Relaxed crystal structures

HfAgGa2 (P4/mmm), relaxed in r2SCAN:
{"group": "P4/mmm", "cell": {"a": 4.176, "c": 3.935}, "sites": [["Hf", "1a", 0, 0, 0], ["Ag", "1c", 0.5, 0.5, 0], ["Ga", "2e", 0, 0.5, 0.5]]}

Hf6Co7Ga16 (Fm-3m), relaxed in r2SCAN:
{"group": "Fm-3m", "cell": {"a": 11.92}, "sites": [["Hf", "24e", 0.3011, 0, 0], ["Co", "4a", 0, 0, 0], ["Co", "24d", 0, 0.25, 0.25], ["Ga", "32f", 0.1211, 0.1211, 0.1211], ["Ga", "32f", 0.3402, 0.3402, 0.3402]]}

Hf6Pd7Ga16 (Fm-3m), relaxed in r2SCAN:
{"group": "Fm-3m", "cell": {"a": 12.35}, "sites": [["Hf", "24e", 0.3145, 0, 0], ["Pd", "4a", 0, 0, 0], ["Pd", "24d", 0, 0.25, 0.25], ["Ga", "32f", 0.1217, 0.1217, 0.1217], ["Ga", "32f", 0.3394, 0.3394, 0.3394]]}
